Relaxed structures from a DFT study of an adatom of H on free-standing monolayer GaTe

They can include metastable forms and reference structures, such as a clean host or a free molecule. Learned potentials proposed many of the starting structures, and made any amorphous part.

A slab (Ga72HTe72, charge -2, net moment 1 μB), relaxed in r2SCAN+rVV10:
145
Lattice="24.3866 0 0 -12.1933 21.1194 0 0 0 21" pbc="T T F"
Te 6.065 19.929 7.443
Te 8.119 2.361 7.526
Te 12.189 2.354 7.53
Te 16.261 2.358 7.508
Te 20.324 2.392 7.455
Te -2.019 5.861 7.536
Te 2.021 5.859 7.542
Te 6.1 5.869 7.54
Te 10.148 5.875 7.522
Te 14.23 5.876 7.516
Te 18.276 5.883 7.515
Te -4.065 9.404 7.523
Te 4.063 9.402 7.535
Te 12.188 9.409 7.53
Te 16.253 9.405 7.539
Te -6.095 12.917 7.541
Te -2.042 12.912 7.529
Te 2.043 12.908 7.537
Te 6.098 12.922 7.542
Te 14.21 12.927 7.546
Te -0.005 16.438 7.52
Te 4.074 16.428 7.547
Te -6.12 19.947 7.534
Te -2.039 19.947 7.518
Te 2.012 19.952 7.512
Te -0.006 2.321 7.61
Te 4.056 2.35 7.56
Te 0.004 9.388 7.554
Te 8.13 9.398 7.558
Te 10.168 12.922 7.557
Te -4.074 16.433 7.554
Te -8.154 16.451 7.577
Te 8.156 16.461 7.607
Te 12.17 16.462 7.643
Te -10.192 19.949 7.63
Te 10.111 19.973 7.581
Ga 4.062 0.005 8.83
Ga 8.118 0.004 8.785
Ga 12.186 -0.001 8.779
Ga 20.207 0.068 8.848
Ga 2.023 3.522 8.828
Ga 6.094 3.524 8.801
Ga 10.156 3.529 8.784
Ga 14.237 3.526 8.772
Ga 18.31 3.522 8.761
Ga 22.32 3.511 8.803
Ga -4.065 7.043 8.78
Ga -0.003 7.034 8.805
Ga 4.057 7.045 8.799
Ga 8.128 7.043 8.798
Ga 12.193 7.048 8.783
Ga 16.257 7.048 8.782
Ga -6.092 10.568 8.793
Ga -2.038 10.568 8.794
Ga 2.037 10.568 8.801
Ga 6.09 10.578 8.804
Ga 10.167 10.578 8.807
Ga 14.218 10.579 8.796
Ga -8.134 14.087 8.816
Ga -4.064 14.081 8.8
Ga -0.001 14.088 8.789
Ga 4.067 14.088 8.804
Ga 8.13 14.095 8.828
Ga 12.19 14.088 8.845
Ga -6.107 17.614 8.815
Ga -2.028 17.61 8.789
Ga 2.031 17.611 8.78
Ga 6.094 17.648 8.801
Ga 4.079 21.11 8.757
Ga -10.167 17.609 8.89
Ga 10.146 17.682 8.909
Ga 12.123 21.091 8.901
Ga 8.133 0.004 11.221
Ga 6.096 3.523 11.229
Ga 10.161 3.529 11.214
Ga 14.244 3.523 11.198
Ga 18.33 3.494 11.193
Ga 22.313 3.501 11.236
Ga -4.066 7.038 11.216
Ga -0.006 7.031 11.233
Ga 4.058 7.047 11.236
Ga 8.129 7.041 11.225
Ga 12.195 7.044 11.22
Ga 16.267 7.038 11.208
Ga -6.087 10.56 11.221
Ga -2.037 10.565 11.224
Ga 2.036 10.567 11.229
Ga 6.089 10.576 11.235
Ga 10.169 10.574 11.235
Ga 14.227 10.563 11.225
Ga -4.059 14.078 11.228
Ga 0.002 14.089 11.226
Ga 4.067 14.09 11.231
Ga -6.09 17.611 11.244
Ga -2.019 17.61 11.217
Ga 2.032 17.614 11.211
Ga 6.094 17.66 11.233
Ga 0.003 21.116 11.205
Ga 4.105 21.107 11.194
Ga 2.026 3.526 11.256
Ga -8.122 14.075 11.252
Ga 8.128 14.091 11.261
Ga 12.209 14.09 11.271
Ga -10.145 17.597 11.321
Ga 8.344 20.987 11.281
Ga -12.172 21.083 11.348
Ga -8.124 21.109 11.256
Ga 10.196 17.607 11.351
Te 16.27 2.351 12.443
Te 20.309 2.325 12.48
Te -0.015 2.37 12.507
Te 4.075 2.354 12.496
Te 8.135 2.36 12.483
Te 12.203 2.352 12.45
Te -2.035 5.863 12.482
Te 2.025 5.878 12.509
Te 6.106 5.869 12.488
Te 10.156 5.869 12.484
Te 14.237 5.864 12.468
Te 18.28 5.855 12.457
Te -4.064 9.391 12.486
Te 0 9.389 12.474
Te 4.061 9.401 12.499
Te 8.13 9.39 12.475
Te 12.197 9.393 12.491
Te 16.263 9.383 12.468
Te -6.075 12.895 12.495
Te -2.035 12.908 12.491
Te 2.038 12.91 12.489
Te 6.082 12.91 12.51
Te 10.168 12.902 12.515
Te 14.234 12.883 12.511
Te -8.089 16.418 12.53
Te -4.044 16.429 12.475
Te 0.005 16.445 12.483
Te 4.062 16.441 12.468
Te 8.099 16.445 12.51
Te -6.076 19.954 12.504
Te -2.019 19.951 12.479
Te 2.032 19.962 12.456
Te 6.104 19.975 12.491
Te 12.24 16.388 12.585
Te -10.087 19.935 12.584
Te 10.412 19.8 12.834
H 11.885 18.936 13.557

A slab (Ga72HTe72, charge -2, net moment 1 μB), relaxed in r2SCAN+rVV10:
145
Lattice="24.3866 0 0 -12.1933 21.1194 0 0 0 21" pbc="T T F"
Te 8.082 16.423 6.931
Te 6.066 19.903 6.922
Te 10.191 19.965 6.95
Te 4.074 2.35 7.026
Te 8.131 2.346 7.026
Te 12.206 2.347 6.999
Te 16.274 2.336 6.998
Te 20.349 2.333 7.009
Te -2.027 5.83 7.04
Te 2.03 5.85 7.027
Te 6.099 5.866 7.029
Te 10.173 5.872 7.01
Te 14.236 5.864 7.021
Te 18.302 5.852 7.022
Te -4.071 9.368 7.029
Te -0.008 9.36 7.026
Te 4.055 9.375 7.011
Te 8.138 9.395 7.002
Te 12.197 9.395 7.022
Te 16.259 9.385 7.022
Te -6.113 12.905 7.031
Te -2.048 12.894 7.016
Te 2.008 12.882 7.004
Te 6.095 12.904 6.985
Te 10.162 12.924 7.004
Te 14.22 12.922 7.024
Te -8.156 16.444 7.038
Te -4.088 16.427 7.024
Te -0.031 16.412 7.001
Te 4.038 16.407 6.964
Te 12.195 16.453 7.018
Te -6.112 19.948 7.024
Te -2.047 19.94 7.01
Te 2.026 19.941 6.981
Te 0.004 2.259 7.204
Te -10.233 19.987 7.206
Ga 4.053 14.075 8.239
Ga 8.119 14.121 8.234
Ga 2.024 17.588 8.237
Ga 6.077 17.588 8.227
Ga 4.092 21.088 8.228
Ga 4.073 0.018 8.323
Ga 2.055 3.514 8.325
Ga 6.097 3.517 8.286
Ga 10.179 3.52 8.266
Ga 14.249 3.503 8.26
Ga 18.325 3.485 8.274
Ga 22.335 3.494 8.34
Ga -0.006 7.012 8.298
Ga 4.056 7.034 8.277
Ga 12.205 7.045 8.271
Ga 16.278 7.032 8.281
Ga 20.331 7.015 8.287
Ga 8.14 7.053 8.268
Ga -2.038 10.546 8.28
Ga 2.021 10.543 8.27
Ga 6.094 10.569 8.256
Ga 10.161 10.586 8.264
Ga 14.232 10.578 8.282
Ga 18.287 10.554 8.282
Ga -4.076 14.077 8.28
Ga -0.014 14.069 8.263
Ga 12.184 14.123 8.279
Ga 16.242 14.096 8.288
Ga -6.121 17.604 8.297
Ga -2.049 17.593 8.268
Ga 10.108 17.621 8.3
Ga 14.199 17.589 8.343
Ga -4.074 21.112 8.275
Ga 0.006 21.11 8.253
Ga 8.11 21.063 8.292
Ga 12.036 21.027 8.52
Ga 4.125 0.023 10.742
Ga 18.395 3.405 10.701
Ga 6.113 3.526 10.714
Ga 10.192 3.523 10.696
Ga 14.266 3.499 10.687
Ga 2.085 3.554 10.746
Ga -0.007 7.01 10.732
Ga 12.21 7.048 10.698
Ga 16.291 7.016 10.711
Ga 20.33 7.01 10.715
Ga 4.072 7.058 10.704
Ga 8.149 7.062 10.697
Ga -2.037 10.545 10.71
Ga 2.022 10.545 10.696
Ga 6.103 10.586 10.686
Ga 10.164 10.603 10.69
Ga 14.226 10.593 10.713
Ga 18.286 10.553 10.709
Ga -4.075 14.077 10.709
Ga -0.011 14.071 10.69
Ga 4.054 14.071 10.669
Ga 16.238 14.097 10.717
Ga 8.132 14.156 10.662
Ga 12.154 14.219 10.706
Ga -6.122 17.603 10.731
Ga -2.047 17.593 10.694
Ga 2.021 17.59 10.667
Ga 6.055 17.577 10.666
Ga 9.892 18.121 10.725
Ga 8.437 20.623 10.712
Ga -4.044 21.114 10.702
Ga 0.025 21.108 10.682
Ga 4.126 21.082 10.656
Ga 22.329 3.462 10.765
Ga 14.17 17.598 10.767
Ga 12.138 21.084 11
Te 20.371 2.132 11.907
Te 12.224 2.34 11.946
Te 16.287 2.307 11.927
Te 18.315 5.796 11.947
Te 14.236 5.852 11.946
Te 8.141 9.412 11.949
Te 12.188 9.4 11.948
Te 2.022 12.893 11.938
Te 6.11 12.936 11.923
Te 10.144 12.949 11.931
Te -0.015 16.419 11.938
Te 4.029 16.404 11.929
Te 8.088 16.468 11.934
Te 12.041 16.566 11.912
Te -2.011 19.94 11.948
Te 2.061 19.94 11.92
Te 6.106 19.894 11.93
Te 8.158 2.35 11.95
Te 0.063 2.433 12.014
Te 4.114 2.371 12.014
Te -2.044 5.843 11.993
Te 2.067 5.906 11.997
Te 6.116 5.886 11.95
Te 10.18 5.875 11.954
Te -4.073 9.37 11.962
Te -0.001 9.378 11.968
Te 4.073 9.405 11.952
Te 16.261 9.382 11.967
Te -6.111 12.901 11.96
Te -2.037 12.9 11.96
Te 14.183 12.955 11.951
Te -8.148 16.423 11.996
Te -4.068 16.424 11.967
Te -10.049 19.952 12.01
Te -6.043 19.952 11.995
Te 10.557 20.163 12.915
H 11.691 20.752 14.078

A slab (Ga72HTe72, charge -2, net moment 1 μB), relaxed in r2SCAN+rVV10:
145
Lattice="24.3866 0 0 -12.1933 21.1194 0 0 0 21" pbc="T T F"
Te -0.004 2.267 6.91
Te 4.053 2.336 6.91
Te 8.116 2.344 6.886
Te 12.201 2.345 6.88
Te 16.259 2.345 6.887
Te 20.346 2.336 6.911
Te -2.035 5.851 6.923
Te 2.036 5.859 6.903
Te 6.093 5.859 6.902
Te 10.163 5.875 6.88
Te 14.225 5.867 6.902
Te 18.295 5.868 6.883
Te -4.071 9.383 6.877
Te 0.008 9.383 6.874
Te 4.057 9.383 6.875
Te 8.137 9.385 6.88
Te 12.187 9.383 6.884
Te 16.266 9.385 6.879
Te -6.096 12.906 6.893
Te -2.03 12.915 6.877
Te 2.033 12.906 6.899
Te 6.099 12.915 6.87
Te 10.166 12.912 6.901
Te 14.224 12.92 6.882
Te -8.147 16.428 6.907
Te -4.059 16.426 6.876
Te -0.006 16.423 6.882
Te 4.075 16.426 6.872
Te 8.138 16.429 6.906
Te 12.2 16.444 6.91
Te -2.032 19.945 6.893
Te -10.225 19.983 6.914
Te -6.106 19.962 6.903
Te 2.035 19.955 6.872
Te 6.11 19.958 6.922
Te 10.226 19.988 6.892
Ga 8.121 0 8.143
Ga 12.2 0 8.141
Ga 16.256 0 8.143
Ga -1.962 3.468 8.144
Ga 1.964 3.476 8.137
Ga 10.157 3.518 8.141
Ga 14.231 3.511 8.146
Ga 18.311 3.51 8.15
Ga -4.065 7.041 8.144
Ga 0.005 7.038 8.144
Ga 4.055 7.042 8.142
Ga 8.129 7.04 8.144
Ga 12.187 7.043 8.146
Ga 16.27 7.042 8.145
Ga 2.03 10.55 8.142
Ga -6.093 10.557 8.142
Ga -2.029 10.558 8.138
Ga 6.094 10.564 8.136
Ga 10.161 10.562 8.145
Ga 14.227 10.568 8.141
Ga -8.133 14.086 8.144
Ga -4.06 14.086 8.142
Ga -0.005 14.082 8.143
Ga 4.075 14.088 8.14
Ga 8.123 14.086 8.141
Ga -6.1 17.604 8.142
Ga -2.036 17.595 8.143
Ga 2.039 17.602 8.137
Ga 6.101 17.599 8.143
Ga -10.165 17.68 8.14
Ga 10.168 17.687 8.133
Ga -8.199 21.085 8.138
Ga 8.214 21.085 8.14
Ga 6.076 3.503 8.153
Ga 12.201 14.106 8.152
Ga 12.184 21.108 8.784
Ga 4.044 0.015 10.573
Ga 8.133 0.002 10.567
Ga 12.201 -0.001 10.571
Ga 16.245 0.003 10.566
Ga 20.359 0.017 10.575
Ga 2.031 3.493 10.577
Ga 6.092 3.512 10.58
Ga 10.16 3.519 10.578
Ga 14.228 3.513 10.573
Ga 18.297 3.518 10.585
Ga 22.356 3.485 10.577
Ga 0.004 7.042 10.572
Ga 8.132 7.042 10.574
Ga 12.188 7.043 10.573
Ga 16.268 7.043 10.575
Ga 20.314 7.05 10.567
Ga 4.063 7.051 10.566
Ga -6.093 10.557 10.57
Ga -2.029 10.559 10.576
Ga 2.03 10.551 10.57
Ga 6.094 10.565 10.573
Ga 10.161 10.559 10.573
Ga 14.228 10.565 10.579
Ga -8.129 14.076 10.567
Ga -4.059 14.086 10.572
Ga -0.005 14.082 10.569
Ga 4.074 14.088 10.57
Ga 8.12 14.075 10.565
Ga 12.2 14.089 10.581
Ga -6.098 17.602 10.576
Ga -2.036 17.594 10.571
Ga 2.038 17.601 10.575
Ga 6.099 17.597 10.569
Ga 10.189 17.622 10.575
Ga 14.202 17.614 10.573
Te 8.125 2.341 11.841
Te 12.202 2.342 11.838
Te 16.249 2.342 11.84
Te -2.047 5.873 11.807
Te 2.048 5.88 11.823
Te 6.096 5.87 11.824
Te 10.164 5.876 11.84
Te 14.224 5.867 11.819
Te 18.293 5.878 11.845
Te -4.072 9.388 11.837
Te 0.008 9.386 11.842
Te 4.059 9.388 11.837
Te 8.135 9.386 11.837
Te 12.187 9.382 11.836
Te 16.269 9.386 11.839
Te -6.094 12.904 11.821
Te -2.029 12.916 11.836
Te 2.033 12.907 11.813
Te 6.097 12.913 11.841
Te 10.158 12.905 11.824
Te 14.231 12.914 11.845
Te -8.137 16.409 11.82
Te -4.056 16.424 11.842
Te -0.006 16.422 11.831
Te 4.073 16.425 11.841
Te 8.128 16.411 11.814
Te -2.027 19.945 11.821
Te -6.083 19.963 11.824
Te 2.031 19.953 11.842
Te 6.086 19.957 11.802
Te 4.075 2.346 11.86
Te 20.325 2.346 11.868
Te 12.2 16.423 11.861
Te -9.96 19.832 12.041
Te -0.005 2.587 12.063
Te 9.95 19.831 12.07
Ga 24.379 0.004 12.562
H -12.187 21.117 14.13

A slab (Ga72HTe72, net moment 1 μB), relaxed in r2SCAN+rVV10:
145
Lattice="24.3866 0 0 -12.1933 21.1194 0 0 0 21" pbc="T T F"
Te -2.033 5.949 7.949
Te 0.029 2.345 8.015
Te 4.072 2.34 8.029
Te 8.132 2.342 8.017
Te 12.191 2.342 8.016
Te 16.251 2.34 8.029
Te 20.295 2.344 8.017
Te 2.059 5.86 7.977
Te 6.108 5.864 8.005
Te 10.161 5.865 8.012
Te 14.214 5.864 8.004
Te 18.263 5.861 7.977
Te -4.078 9.419 7.951
Te 0.014 9.419 7.951
Te 4.075 9.395 7.997
Te 8.133 9.391 8.012
Te 12.189 9.39 8.012
Te 16.248 9.395 7.997
Te -6.107 12.921 8.005
Te -2.032 12.921 7.993
Te 2.042 12.92 8.005
Te 6.104 12.918 8.021
Te 10.161 12.916 8.028
Te 14.218 12.918 8.021
Te -8.138 16.438 8.029
Te -4.069 16.434 8.016
Te 0.004 16.434 8.016
Te 4.074 16.438 8.029
Te 8.136 16.441 8.047
Te 12.187 16.441 8.046
Te -6.104 19.948 8.03
Te -2.032 19.946 8.021
Te 2.039 19.948 8.03
Te -10.184 19.962 8.074
Te 6.118 19.96 8.072
Te 10.162 19.966 8.085
Ga -2.031 3.587 9.126
Ga 0.036 7.077 9.204
Ga 20.286 7.078 9.204
Ga -6.101 10.568 9.248
Ga -2.032 10.563 9.226
Ga 2.037 10.568 9.248
Ga 4.063 -0.002 9.302
Ga 8.128 -0.002 9.281
Ga 12.194 -0.002 9.281
Ga 16.26 -0.002 9.302
Ga 2.049 3.535 9.28
Ga 6.105 3.522 9.275
Ga 10.161 3.519 9.275
Ga 14.218 3.521 9.275
Ga 18.273 3.535 9.28
Ga 4.077 7.046 9.252
Ga 8.133 7.042 9.27
Ga 12.19 7.042 9.27
Ga 16.245 7.046 9.252
Ga 6.101 10.566 9.269
Ga 10.161 10.565 9.277
Ga 14.221 10.566 9.268
Ga -8.133 14.087 9.278
Ga -4.066 14.083 9.262
Ga 0.002 14.083 9.262
Ga 4.069 14.086 9.278
Ga 8.132 14.088 9.292
Ga 12.191 14.088 9.292
Ga -10.164 17.604 9.307
Ga -6.099 17.601 9.286
Ga -2.032 17.599 9.277
Ga 2.035 17.601 9.286
Ga 6.1 17.604 9.306
Ga 10.162 17.608 9.323
Ga 20.347 0.038 9.355
Ga 24.359 0.043 9.357
H 22.363 1.558 10.684
Ga 22.356 2.978 11.569
Ga -0.005 7.012 11.626
Ga 20.327 7.012 11.626
Ga 2.043 3.519 11.708
Ga 6.106 3.519 11.701
Ga 10.161 3.519 11.701
Ga 14.217 3.519 11.7
Ga 18.28 3.52 11.708
Ga 4.07 7.04 11.678
Ga 8.13 7.04 11.696
Ga 12.192 7.04 11.696
Ga 16.253 7.04 11.678
Ga -6.085 10.537 11.675
Ga -2.032 10.543 11.653
Ga 2.021 10.537 11.675
Ga 6.097 10.56 11.695
Ga 10.161 10.56 11.703
Ga 14.225 10.56 11.694
Ga -8.121 14.066 11.705
Ga -4.062 14.07 11.688
Ga -0.002 14.07 11.688
Ga 4.057 14.065 11.704
Ga 8.13 14.08 11.719
Ga 12.193 14.08 11.719
Ga -10.15 17.58 11.731
Ga -6.094 17.592 11.712
Ga -2.032 17.592 11.703
Ga 2.03 17.592 11.712
Ga 6.086 17.58 11.731
Ga 10.162 17.605 11.749
Ga -8.122 21.112 11.727
Ga -4.062 21.115 11.707
Ga -0.003 21.115 11.707
Ga 4.058 21.112 11.728
Ga 0.02 0.01 11.79
Ga 20.302 0.007 11.787
Te -2.032 5.689 12.678
Te 2.027 5.882 12.927
Te 18.296 5.882 12.928
Te -4.043 9.346 12.914
Te -0.021 9.346 12.914
Te 4.059 9.383 12.94
Te 16.264 9.383 12.94
Te -6.083 12.878 12.946
Te -2.032 12.88 12.933
Te 2.019 12.878 12.946
Te 8.134 2.345 12.964
Te 12.189 2.345 12.964
Te 20.258 2.342 13.048
Te 4.078 2.352 12.968
Te 16.245 2.352 12.967
Te 6.095 5.869 12.952
Te 10.161 5.867 12.957
Te 14.228 5.869 12.951
Te 8.127 9.385 12.957
Te 12.196 9.384 12.957
Te 6.092 12.899 12.964
Te 10.161 12.899 12.973
Te 14.23 12.899 12.964
Te -8.113 16.402 12.977
Te -4.059 16.411 12.96
Te -0.005 16.41 12.96
Te 4.049 16.402 12.977
Te 8.125 16.419 12.993
Te 12.198 16.418 12.993
Te -10.129 19.913 13.001
Te -6.084 19.939 12.976
Te -2.032 19.939 12.965
Te 2.02 19.939 12.976
Te 6.064 19.912 13.002
Te 10.161 19.951 13.017
Te 0.065 2.344 13.051

A slab (Ga72HTe72, net moment 1 μB), relaxed in HSE06:
145
Lattice="24.5458 0 0 -12.2729 21.2573 0 0 0 21" pbc="T T F"
Te 0.033 2.355 7.984
Te 4.097 2.357 8.01
Te 8.185 2.357 8
Te 12.271 2.357 8.001
Te 16.358 2.356 8.013
Te 20.422 2.355 7.985
Te 2.067 5.899 7.972
Te 6.146 5.903 7.992
Te 10.228 5.903 7.998
Te 14.31 5.902 7.994
Te 18.389 5.899 7.974
Te -2.045 5.965 7.954
Te -4.1 9.468 7.957
Te 0.01 9.469 7.956
Te 4.099 9.454 7.989
Te 8.185 9.451 7.998
Te 12.27 9.45 7.999
Te 16.357 9.453 7.99
Te -6.143 12.997 7.995
Te -2.045 12.998 7.986
Te 2.052 12.998 7.995
Te 6.142 12.999 8.005
Te 10.228 12.997 8.009
Te 14.313 12.999 8.005
Te -8.187 16.539 8.009
Te -4.093 16.536 8.001
Te 0.003 16.536 8.002
Te 4.097 16.539 8.01
Te 8.187 16.544 8.022
Te 12.267 16.544 8.021
Te -10.244 20.085 8.043
Te -6.14 20.075 8.009
Te -2.045 20.074 8.004
Te 2.05 20.075 8.011
Te 6.153 20.085 8.045
Te 10.227 20.094 8.049
Ga -2.045 3.547 9.123
Ga 0.026 7.109 9.2
Ga 4.101 7.09 9.236
Ga 8.185 7.087 9.249
Ga 12.27 7.087 9.25
Ga 16.354 7.09 9.238
Ga 20.43 7.109 9.201
Ga -6.139 10.632 9.237
Ga -2.045 10.627 9.22
Ga 2.048 10.632 9.237
Ga 6.141 10.633 9.249
Ga 14.315 10.633 9.249
Ga -4.092 14.171 9.246
Ga 0.001 14.171 9.246
Ga -0.02 0.034 9.308
Ga 20.475 0.034 9.309
Ga 6.145 3.544 9.252
Ga 10.228 3.541 9.252
Ga 14.311 3.543 9.254
Ga 2.059 3.554 9.255
Ga 18.396 3.554 9.257
Ga 10.228 10.632 9.254
Ga -8.184 14.175 9.256
Ga 4.094 14.175 9.256
Ga 8.185 14.178 9.265
Ga 12.271 14.178 9.264
Ga -10.228 17.715 9.274
Ga -6.138 17.713 9.26
Ga -2.045 17.712 9.255
Ga 2.047 17.713 9.261
Ga 6.138 17.715 9.275
Ga 10.228 17.723 9.285
Ga -8.182 21.253 9.27
Ga -4.091 21.254 9.256
Ga 0.001 21.254 9.258
Ga 4.092 21.253 9.273
H 22.501 1.834 10.605
Ga 0.001 7.061 11.648
Ga 20.455 7.061 11.649
Ga 22.501 3.168 11.673
Ga 2.059 3.545 11.709
Ga 6.147 3.542 11.703
Ga 10.228 3.541 11.705
Ga 14.309 3.542 11.706
Ga 18.396 3.545 11.712
Ga 4.097 7.086 11.689
Ga 8.184 7.086 11.701
Ga 12.272 7.086 11.702
Ga 16.359 7.086 11.691
Ga -6.126 10.61 11.69
Ga -2.045 10.612 11.674
Ga 2.036 10.61 11.69
Ga 6.137 10.629 11.701
Ga 10.228 10.629 11.707
Ga 14.318 10.629 11.702
Ga -8.176 14.161 11.708
Ga -4.089 14.162 11.698
Ga -0.002 14.162 11.698
Ga 4.085 14.161 11.709
Ga 8.183 14.173 11.718
Ga 12.272 14.173 11.717
Ga -10.219 17.7 11.724
Ga -6.134 17.708 11.713
Ga -2.045 17.707 11.707
Ga 2.043 17.707 11.714
Ga 6.129 17.7 11.726
Ga 10.228 17.723 11.738
Ga -8.176 21.25 11.721
Ga 4.085 21.249 11.724
Ga -4.089 21.253 11.709
Ga -0.002 21.253 11.71
Ga 0.01 0.018 11.764
Ga 20.446 0.018 11.765
Te -2.045 5.772 12.756
Te 2.045 5.915 12.935
Te 18.411 5.915 12.937
Te -4.075 9.412 12.927
Te -0.015 9.412 12.926
Te 4.088 9.444 12.944
Te 16.367 9.445 12.945
Te -6.127 12.969 12.948
Te -2.045 12.968 12.94
Te 2.037 12.969 12.949
Te 0.068 2.355 13.044
Te 4.104 2.364 12.96
Te 8.186 2.36 12.959
Te 12.268 2.36 12.96
Te 16.351 2.364 12.962
Te 20.388 2.355 13.046
Te 6.137 5.906 12.95
Te 10.227 5.904 12.955
Te 14.319 5.907 12.952
Te 8.181 9.446 12.955
Te 12.275 9.446 12.956
Te 6.135 12.986 12.961
Te 10.228 12.986 12.966
Te 14.321 12.987 12.96
Te -8.171 16.517 12.969
Te -4.088 16.52 12.957
Te -0.004 16.52 12.958
Te 4.08 16.516 12.971
Te 8.181 16.53 12.98
Te 12.275 16.53 12.979
Te -10.208 20.055 12.978
Te -6.127 20.07 12.967
Te -2.046 20.069 12.96
Te 2.036 20.069 12.969
Te 6.118 20.054 12.98
Te 10.228 20.086 12.995

A slab (Ga72HTe72, charge +1), relaxed in HSE06:
145
Lattice="24.5458 0 0 -12.2729 21.2573 0 0 0 21" pbc="T T F"
Te 0.018 2.382 7.425
Te 20.458 2.383 7.424
Te 8.173 16.507 7.424
Te 12.305 16.506 7.425
Te -10.188 20.062 7.425
Te 6.12 20.063 7.424
Te 4.107 2.357 7.461
Te 8.195 2.356 7.454
Te 12.281 2.357 7.454
Te 16.37 2.359 7.461
Te -2.034 5.905 7.457
Te 2.063 5.905 7.454
Te 6.151 5.899 7.454
Te 10.239 5.898 7.454
Te 14.327 5.9 7.454
Te 18.416 5.906 7.454
Te -4.079 9.444 7.454
Te 0.012 9.443 7.454
Te 4.103 9.441 7.453
Te 8.194 9.438 7.454
Te 12.285 9.439 7.454
Te 16.376 9.442 7.454
Te -6.123 12.983 7.455
Te -2.034 12.984 7.455
Te 2.056 12.982 7.454
Te 6.145 12.976 7.454
Te 10.24 12.979 7.462
Te 14.335 12.976 7.455
Te -8.165 16.524 7.459
Te -4.078 16.526 7.455
Te 0.009 16.525 7.454
Te 4.097 16.524 7.457
Te -6.116 20.07 7.455
Te -2.034 20.069 7.454
Te 2.048 20.07 7.454
Te 10.238 20.07 7.561
Ga 0.079 0.032 8.651
Ga 8.202 -0.002 8.71
Ga 12.276 -0.001 8.709
Ga 20.398 0.033 8.652
Ga -2.035 3.543 8.689
Ga 6.159 3.542 8.711
Ga 10.238 3.54 8.71
Ga 14.318 3.543 8.71
Ga 2.067 3.55 8.703
Ga 18.409 3.552 8.704
Ga -4.085 7.087 8.707
Ga 0.017 7.086 8.707
Ga 4.112 7.084 8.709
Ga 8.196 7.077 8.71
Ga 12.281 7.078 8.71
Ga 16.367 7.084 8.709
Ga -6.126 10.622 8.71
Ga -2.033 10.624 8.709
Ga 2.059 10.621 8.709
Ga 6.149 10.612 8.709
Ga 10.239 10.61 8.711
Ga 14.33 10.612 8.71
Ga 8.186 14.149 8.704
Ga 12.293 14.148 8.705
Ga -8.166 14.156 8.709
Ga -4.077 14.164 8.71
Ga 0.01 14.164 8.709
Ga 4.099 14.156 8.707
Ga 10.239 17.629 8.651
Ga -10.211 17.704 8.69
Ga -6.116 17.708 8.709
Ga -2.034 17.709 8.71
Ga 2.047 17.709 8.707
Ga 6.142 17.705 8.689
Ga -8.152 21.252 8.704
Ga 4.084 21.253 8.704
Ga 0.262 0.139 11.094
Ga 20.218 0.137 11.095
Ga -2.035 3.552 11.143
Ga 10.238 17.417 11.094
Ga -10.205 17.701 11.144
Ga 6.135 17.701 11.144
Ga 4.145 0.001 11.161
Ga 8.206 -0.001 11.163
Ga 12.272 0 11.162
Ga 16.332 0.003 11.161
Ga 6.162 3.544 11.163
Ga 10.238 3.54 11.163
Ga 14.313 3.546 11.162
Ga 2.086 3.569 11.16
Ga 18.391 3.569 11.161
Ga -4.086 7.089 11.16
Ga 0.018 7.088 11.159
Ga 4.115 7.087 11.161
Ga 8.197 7.077 11.163
Ga 12.28 7.078 11.163
Ga 16.364 7.087 11.162
Ga -6.126 10.622 11.163
Ga -2.033 10.624 11.162
Ga 2.059 10.621 11.162
Ga 6.148 10.608 11.162
Ga 10.239 10.606 11.164
Ga 14.331 10.608 11.163
Ga 8.18 14.124 11.16
Ga 12.299 14.124 11.161
Ga -8.165 14.156 11.161
Ga -4.077 14.164 11.163
Ga 0.01 14.163 11.162
Ga 4.098 14.155 11.16
Ga -6.115 17.708 11.161
Ga -2.034 17.709 11.163
Ga 2.046 17.709 11.16
Te 10.239 20.069 11.914
Te 0.02 2.393 12.435
Te 4.109 2.359 12.415
Te 8.196 2.356 12.421
Te 12.28 2.357 12.421
Te 16.366 2.361 12.415
Te 20.457 2.393 12.435
Te -2.034 5.898 12.407
Te 2.065 5.912 12.42
Te 6.151 5.9 12.421
Te 10.239 5.898 12.421
Te 14.327 5.901 12.421
Te 18.414 5.913 12.421
Te -4.078 9.443 12.418
Te 0.011 9.442 12.418
Te 4.102 9.441 12.421
Te 8.193 9.437 12.421
Te 12.285 9.438 12.421
Te 16.377 9.441 12.421
Te -6.123 12.984 12.419
Te -2.033 12.984 12.418
Te 2.056 12.984 12.418
Te 6.14 12.97 12.42
Te 10.239 12.976 12.415
Te 14.339 12.97 12.421
Te -8.173 16.528 12.408
Te -4.079 16.525 12.419
Te 0.01 16.525 12.418
Te 4.103 16.527 12.407
Te 8.164 16.5 12.435
Te 12.311 16.501 12.436
Te -10.18 20.06 12.435
Te -6.109 20.069 12.421
Te -2.033 20.069 12.421
Te 2.041 20.069 12.421
Te 6.11 20.06 12.435
H 10.24 20.072 13.576
